Relaxed surfaces of ZrIrSi (Pnma)

Miller indices refer to the conventional cell with roughly a = 6.5 Å, b = 3.9 Å, c = 7.4 Å. A slab's termination, or an adsorbate's site, needn't be the most stable one. Unless it was free, the lattice is the bulk crystal's, which may come from another functional.

A (010) slab (8 Ir, 8 Si and 8 Zr atoms), relaxed in RPBE with the first 12 atoms held:
24
Lattice="6.6141 0 0 0 7.4715 0 0 0 20.9927" pbc="T T F"
Ir 1.003 0.489 9.498
Si 5.151 0.883 9.498
Si 1.844 2.853 9.498
Ir 4.31 3.247 9.498
Zr 0.119 5.095 9.498
Zr 3.426 6.112 9.498
Zr 3.188 1.36 11.495
Zr 6.495 2.376 11.495
Ir 2.304 4.225 11.495
Si 4.771 4.619 11.495
Si 1.463 6.588 11.495
Ir 5.611 6.982 11.495
Si 4.658 4.696 7.35
Si 1.351 6.511 7.35
Zr 3.154 1.269 7.628
Zr 6.461 2.467 7.628
Ir 2.272 4.232 7.617
Ir 5.579 6.975 7.617
Ir 1.035 0.496 13.376
Ir 4.342 3.24 13.376
Zr 0.153 5.004 13.365
Zr 3.46 6.203 13.365
Si 5.263 0.96 13.642
Si 1.956 2.775 13.642

A (010) slab (8 Ir, 8 Si and 8 Zr atoms), relaxed in RPBE with the first 12 atoms held:
24
Lattice="6.6141 0 0 0 7.4715 0 0 0 20.9927" pbc="T T F"
Si 4.658 4.696 6.1
Si 1.351 6.511 6.1
Zr 3.154 1.269 6.378
Zr 6.461 2.467 6.378
Ir 2.272 4.232 6.367
Ir 5.579 6.975 6.367
Ir 1.003 0.489 8.248
Si 5.151 0.883 8.248
Si 1.844 2.853 8.248
Ir 4.31 3.247 8.248
Zr 0.119 5.095 8.248
Zr 3.426 6.112 8.248
Zr 3.267 1.409 10.19
Zr 6.574 2.327 10.19
Si 4.751 4.533 10.223
Si 1.444 6.674 10.223
Ir 2.198 4.271 10.352
Ir 5.505 6.936 10.352
Zr 0.159 4.997 12.064
Zr 3.466 6.21 12.064
Ir 0.974 0.473 12.166
Ir 4.281 3.263 12.166
Si 5.315 1.128 12.438
Si 2.008 2.607 12.438

A (010) slab with H added as an adsorbate (1 H, 8 Ir, 8 Si and 8 Zr atoms), relaxed in RPBE with the first 12 atoms held:
25
Lattice="6.6141 0 0 0 7.4715 0 0 0 20.9927" pbc="T T F"
Si 4.658 4.696 6.1
Si 1.351 6.511 6.1
Zr 3.154 1.269 6.378
Zr 6.461 2.467 6.378
Ir 2.272 4.232 6.367
Ir 5.579 6.975 6.367
Ir 1.003 0.489 8.248
Si 5.151 0.883 8.248
Si 1.844 2.853 8.248
Ir 4.31 3.247 8.248
Zr 0.119 5.095 8.248
Zr 3.426 6.112 8.248
Zr 3.26 1.392 10.182
Zr 6.575 2.346 10.171
Si 4.762 4.54 10.218
Si 1.425 6.675 10.212
Ir 2.195 4.282 10.375
Ir 5.497 6.959 10.389
Zr 3.436 6.177 12.039
Zr 0.139 4.981 12.087
Ir 0.95 0.379 12.23
Ir 4.252 3.259 12.153
Si 5.349 1.191 12.403
Si 1.971 2.555 12.382
H 1.542 6.619 13.324

A (010) slab with H added as an adsorbate (1 H, 8 Ir, 8 Si and 8 Zr atoms), relaxed in RPBE with the first 12 atoms held:
25
Lattice="6.6141 0 0 0 7.4715 0 0 0 20.9927" pbc="T T F"
Si 4.658 4.696 6.1
Si 1.351 6.511 6.1
Zr 3.154 1.269 6.378
Zr 6.461 2.467 6.378
Ir 2.272 4.232 6.367
Ir 5.579 6.975 6.367
Ir 1.003 0.489 8.248
Si 5.151 0.883 8.248
Si 1.844 2.853 8.248
Ir 4.31 3.247 8.248
Zr 0.119 5.095 8.248
Zr 3.426 6.112 8.248
Zr 3.259 1.409 10.196
Zr 6.57 2.343 10.184
Si 4.768 4.541 10.221
Si 1.43 6.67 10.217
Ir 2.221 4.294 10.331
Ir 5.51 6.961 10.365
Zr 3.452 6.197 12.04
Ir 4.24 3.235 12.146
Zr 0.149 4.941 12.077
Ir 0.955 0.353 12.242
Si 5.338 1.15 12.409
Si 1.917 2.614 12.367
H 1.923 7.108 13.444

A (010) slab with CO added as an adsorbate (1 C, 8 Ir, 1 O, 8 Si and 8 Zr atoms), relaxed in RPBE with the first 12 atoms held:
26
Lattice="6.6141 0 0 0 7.4715 0 0 0 20.9927" pbc="T T F"
Si 4.658 4.696 6.1
Si 1.351 6.511 6.1
Zr 3.154 1.269 6.378
Zr 6.461 2.467 6.378
Ir 2.272 4.232 6.367
Ir 5.579 6.975 6.367
Ir 1.003 0.489 8.248
Si 5.151 0.883 8.248
Si 1.844 2.853 8.248
Ir 4.31 3.247 8.248
Zr 0.119 5.095 8.248
Zr 3.426 6.112 8.248
Zr 3.251 1.392 10.206
Zr 6.541 2.338 10.233
Si 4.751 4.537 10.228
Si 1.475 6.668 10.202
Ir 2.239 4.249 10.345
Ir 5.562 6.889 10.265
Zr 0.202 5.049 12.047
Ir 0.9 0.478 12.131
Zr 3.446 6.287 12.063
Si 5.125 1.012 12.302
Ir 4.235 3.408 12.334
Si 1.973 2.584 12.356
C 5.219 4.05 13.769
O 6.133 4.521 14.407

A (010) slab with CO added as an adsorbate (1 C, 8 Ir, 1 O, 8 Si and 8 Zr atoms), relaxed in RPBE with the first 12 atoms held:
26
Lattice="6.6141 0 0 0 7.4715 0 0 0 20.9927" pbc="T T F"
Si 4.658 4.696 6.1
Si 1.351 6.511 6.1
Zr 3.154 1.269 6.378
Zr 6.461 2.467 6.378
Ir 2.272 4.232 6.367
Ir 5.579 6.975 6.367
Ir 1.003 0.489 8.248
Si 5.151 0.883 8.248
Si 1.844 2.853 8.248
Ir 4.31 3.247 8.248
Zr 0.119 5.095 8.248
Zr 3.426 6.112 8.248
Zr 3.249 1.402 10.223
Zr 6.539 2.339 10.225
Si 4.753 4.544 10.225
Si 1.481 6.672 10.205
Ir 2.248 4.251 10.34
Ir 5.565 6.894 10.261
Zr 0.186 5.025 12.006
Ir 0.902 0.471 12.132
Zr 3.455 6.278 12.074
Si 5.137 1.029 12.295
Si 1.943 2.619 12.367
Ir 4.229 3.419 12.364
C 4.871 3.842 14.071
O 5.307 4.083 15.136
